Relaxed surfaces of Bi2SnTe4 (R-3m)

Miller indices refer to the conventional cell with roughly a = 4.4 Å, c = 42.5 Å. A slab's termination, or an adsorbate's site, needn't be the most stable one. Unless it was free, the lattice is the bulk crystal's, which may come from another functional.

A (1 0 -1 10) slab (8 Bi, 4 Sn and 16 Te atoms), relaxed in r2SCAN+rVV10:
28
Lattice="4.4163 0 0 0 19.0292 0 0 0 24.7948" pbc="T T F"
Te 0 4.33 7.47
Bi 2.208 2.166 7.835
Te 0 18.85 7.759
Sn 2.208 16.296 8.119
Te 0 14.237 8.215
Bi 2.208 11.578 8.834
Te 0 9.644 8.938
Te 2.208 6.896 10.318
Bi 0 4.849 10.381
Sn 0 0.009 10.659
Te 2.208 2.321 10.758
Te 2.208 16.797 11.035
Bi 0 14.366 11.336
Te 2.208 12.287 11.71
Te 0 9.304 13.085
Bi 2.208 7.226 13.459
Te 0 4.795 13.76
Te 0 0.242 14.037
Sn 2.208 2.553 14.136
Bi 2.208 16.743 14.413
Te 0 14.696 14.476
Te 2.208 11.947 15.856
Bi 0 10.013 15.961
Te 2.208 7.355 16.58
Sn 0 5.296 16.676
Bi 0 0.396 16.96
Te 2.208 2.741 17.036
Te 2.208 17.261 17.324

A (10-11) slab (8 Bi, 4 Sn and 16 Te atoms), relaxed in r2SCAN+rVV10:
28
Lattice="4.4163 0 0 -2.2081 14.1847 0 0 0 32.5001" pbc="T T F"
Te 0 7.744 7.489
Bi 2.208 9.468 8.32
Te 0 12.04 9.347
Sn 2.208 13.781 10.411
Te 2.208 8.492 11.106
Te 2.208 1.933 11.588
Bi 0 10.394 12.015
Bi 0 3.807 12.953
Te 2.208 12.579 13.125
Te 2.208 5.802 13.899
Sn 2.208 0.443 14.08
Te 0 8.908 14.781
Te 0 2.307 15.474
Bi 2.208 10.633 15.905
Bi 2.208 4.583 16.595
Te 0 12.909 17.026
Te 0 6.308 17.719
Sn 0 0.588 18.42
Te 2.208 9.413 18.601
Te 2.208 2.637 19.375
Bi 0 11.409 19.547
Bi 0 4.822 20.485
Te 2.208 13.283 20.912
Te 2.208 6.724 21.394
Sn 2.208 1.435 22.089
Te 0 3.176 23.153
Bi 2.208 5.748 24.18
Te 0 7.472 25.011

A (10-14) slab (8 Bi, 4 Sn and 16 Te atoms), relaxed in r2SCAN+rVV10:
28
Lattice="4.4163 0 0 0 15.0195 0 0 0 28.6485" pbc="T T F"
Te 0 4.331 7.259
Bi 2.208 6.158 7.877
Te 0 8.879 8.208
Sn 2.208 10.838 8.842
Te 0 13.379 9.451
Bi 2.208 0.511 10.357
Te 0 2.674 10.815
Te 2.208 5.836 10.829
Bi 0 7.918 11.192
Te 2.208 10.292 11.753
Sn 0 12.495 12.214
Te 2.208 14.626 13.145
Bi 0 2.061 13.704
Te 0 7.13 14.228
Te 2.208 3.994 14.421
Bi 2.208 9.063 14.944
Te 0 11.517 15.503
Sn 2.208 13.648 16.434
Te 0 0.832 16.896
Bi 2.208 3.206 17.457
Te 0 5.288 17.82
Te 2.208 8.45 17.833
Bi 0 10.613 18.291
Te 2.208 12.764 19.198
Sn 0 0.286 19.807
Te 2.208 2.245 20.44
Bi 0 4.966 20.772
Te 2.208 6.793 21.39

A (10-17) slab (8 Bi, 4 Sn and 16 Te atoms), relaxed in r2SCAN+rVV10:
28
Lattice="4.4163 0 0 -2.2081 16.7099 0 0 0 24.6525" pbc="T T F"
Te 0 2.239 7.221
Te 2.208 14.311 7.24
Bi 0 16.238 7.405
Sn 2.208 4.277 7.459
Te 0 6.831 7.507
Te 0 11.314 7.919
Bi 2.208 9.131 7.958
Bi 0 1.885 10.331
Te 2.208 4.317 10.433
Sn 0 6.567 10.398
Te 0 16.489 10.355
Te 2.208 8.838 10.875
Bi 0 11.365 10.886
Te 2.208 13.396 11.191
Te 0 1.64 13.461
Bi 2.208 3.671 13.767
Te 0 6.199 13.777
Te 0 10.72 14.22
Sn 2.208 8.47 14.254
Bi 2.208 13.152 14.322
Te 0 15.257 14.297
Te 2.208 3.723 16.733
Bi 0 5.905 16.694
Te 2.208 8.206 17.145
Sn 0 10.76 17.193
Bi 0 15.509 17.248
Te 0 0.726 17.412
Te 2.208 12.797 17.431

A (2 1 -3 13) slab (16 Bi, 8 Sn and 32 Te atoms), relaxed in r2SCAN+rVV10:
56
Lattice="11.6844 0 0 -2.5038 15.4538 0 0 0 25.6024" pbc="T T F"
Te 0.103 5.265 7.45
Te 6.718 1.376 7.837
Bi 9.44 3.588 7.834
Sn 1.583 14.936 8.321
Te -0.806 12.994 8.392
Te 7.6 5.726 8.679
Bi 8.077 10.945 9
Bi 5.173 3.742 9.091
Te 5.767 9.174 9.053
Te 2.572 1.865 9.177
Sn 9.205 15.14 9.432
Te 6.661 13.428 9.67
Te 3.458 6.312 9.98
Bi 0.901 4.781 10.186
Bi 4.061 11.219 10.248
Te 1.598 9.666 10.315
Sn 7.478 0.715 10.511
Te 10.04 2.589 10.522
Te 2.524 14.178 11.028
Bi 0.037 12.006 11.19
Te -0.758 6.963 11.361
Bi 8.509 5.219 11.531
Te 9.149 10.347 11.684
Te 5.902 3.061 11.85
Sn 3.23 1.16 11.995
Te -1.749 14.773 12.282
Te 6.709 7.518 12.536
Bi 4.241 5.752 12.844
Bi 7.443 12.632 12.758
Te 4.975 10.865 13.066
Te 1.749 3.61 13.321
Sn 10.958 1.769 13.607
Te 5.782 15.323 13.753
Te 2.536 8.037 13.919
Bi 3.176 13.164 14.072
Te 0.758 11.421 14.241
Bi -0.037 6.378 14.413
Te 9.16 4.205 14.574
Te 4.148 0.341 15.081
Sn 6.71 2.215 15.091
Te 10.086 8.718 15.287
Bi 7.623 7.165 15.354
Bi -0.901 13.603 15.416
Te 8.226 12.071 15.623
Te 5.023 4.956 15.933
Sn 2.479 3.244 16.171
Te -0.068 1.064 16.426
Te 5.917 9.209 16.55
Bi 6.511 14.641 16.512
Bi 3.607 7.439 16.602
Te 4.084 12.658 16.923
Te 0.806 5.39 17.21
Sn 10.102 3.448 17.282
Te 7.47 1.554 17.765
Bi 2.244 14.795 17.768
Te -0.103 13.118 18.152

A (12-32) slab (16 Bi, 8 Sn and 32 Te atoms), relaxed in r2SCAN+rVV10:
56
Lattice="11.6844 0 0 -5.0076 14.1601 0 0 0 28.2014" pbc="T T F"
Te -1.755 8.175 7.36
Bi 0.48 9.886 8.002
Te 3.333 11.978 8.417
Te 5.723 8.18 8.605
Sn 5.713 13.722 9.215
Bi 8.202 9.534 9.261
Te 1.69 1.509 9.632
Te -0.903 11.812 9.728
Te 1.619 8.156 10.098
Sn 1.656 13.442 10.287
Bi 4.191 9.837 10.481
Bi 4.398 3.518 10.583
Te 6.826 5.094 10.949
Te 9.23 1.314 11.065
Te 6.693 11.841 11.292
Te -2.527 7.959 11.618
Sn -2.558 13.876 11.723
Bi 0.149 3.055 11.784
Bi -0.08 9.701 12.129
Te 2.543 5.033 12.32
Te 4.997 1.428 12.547
Te 2.404 11.845 12.668
Te 4.938 7.936 12.925
Bi 7.56 3.484 13.255
Sn 4.898 13.59 13.259
Bi 7.355 9.557 13.561
Te -1.564 4.949 13.783
Te 0.882 1.234 13.97
Te -1.717 11.647 14.231
Te 0.729 7.932 14.418
Bi 3.495 3.324 14.641
Bi 3.29 9.397 14.947
Sn 0.944 13.451 14.943
Te 5.912 4.945 15.276
Te 8.446 1.036 15.533
Te 5.853 11.453 15.654
Te 8.307 7.849 15.882
Bi -0.754 3.18 16.072
Bi -0.984 9.826 16.417
Sn -3.284 13.165 16.478
Te 1.692 4.922 16.584
Te 4.157 1.04 16.909
Te 1.62 11.567 17.136
Te 4.024 7.787 17.252
Bi 6.452 9.363 17.618
Bi 6.658 3.044 17.721
Sn 4.186 13.599 17.914
Te 9.231 4.725 18.103
Te 0.068 1.069 18.473
Te -2.525 11.373 18.57
Bi 2.647 3.347 18.94
Sn 0.129 13.319 18.986
Te 5.127 4.701 19.597
Te 7.516 0.904 19.784
Bi 10.37 2.995 20.199
Te 0.92 4.706 20.841

A (21-34) slab (16 Bi, 8 Sn and 32 Te atoms), relaxed in r2SCAN+rVV10:
56
Lattice="11.6844 0 0 -1.6692 14.2582 0 0 0 25.8383" pbc="T T F"
Te 3.243 7.916 7.217
Te 8.364 11.734 7.632
Bi 5.55 9.62 7.67
Te 3.363 1.322 8.108
Sn -0.928 13.639 8.073
Te -0.895 8.049 8.57
Bi 6.052 3.442 8.684
Te 8.466 5.09 8.673
Bi 1.555 9.568 8.921
Te 4.153 11.842 8.978
Sn 6.702 13.531 9.209
Te 10.902 1.441 9.541
Bi 1.818 3.276 9.942
Te 4.228 5.292 10.092
Te 6.649 8.311 10.081
Bi 9.213 10.038 10.059
Te 0.013 12.186 10.474
Sn 2.454 14.235 10.518
Te 6.692 1.792 11.017
Bi 9.231 4.002 11.259
Te 0.111 5.522 11.485
Te 2.49 8.47 11.541
Bi 4.98 10.24 11.741
Te 7.444 12.42 11.863
Sn 11.581 0.022 12.064
Te 2.554 1.893 12.425
Bi 5.148 4.049 12.679
Te 9.957 8.665 12.854
Te 7.57 5.788 12.984
Bi 0.694 10.404 13.16
Te 3.288 12.561 13.413
Sn 7.614 0.173 13.775
Te 10.083 2.034 13.976
Bi 0.863 4.214 14.098
Te 3.352 5.984 14.297
Te 5.731 8.931 14.353
Bi 8.295 10.452 14.579
Te -0.85 12.662 14.822
Sn 3.388 0.219 15.32
Te 5.829 2.267 15.365
Te 1.614 9.161 15.746
Bi 8.314 4.415 15.78
Te 10.878 6.143 15.757
Bi 4.024 11.178 15.896
Te 6.624 13.013 16.297
Sn 10.824 0.923 16.629
Te 1.689 2.612 16.86
Bi 4.287 4.886 16.917
Te 9.061 9.364 17.166
Bi -0.21 11.011 17.154
Te 6.738 6.405 17.268
Te 2.479 13.132 17.73
Sn 6.77 0.815 17.765
Te 9.162 2.719 18.207
Bi 0.293 4.833 18.168
Te 2.599 6.537 18.621
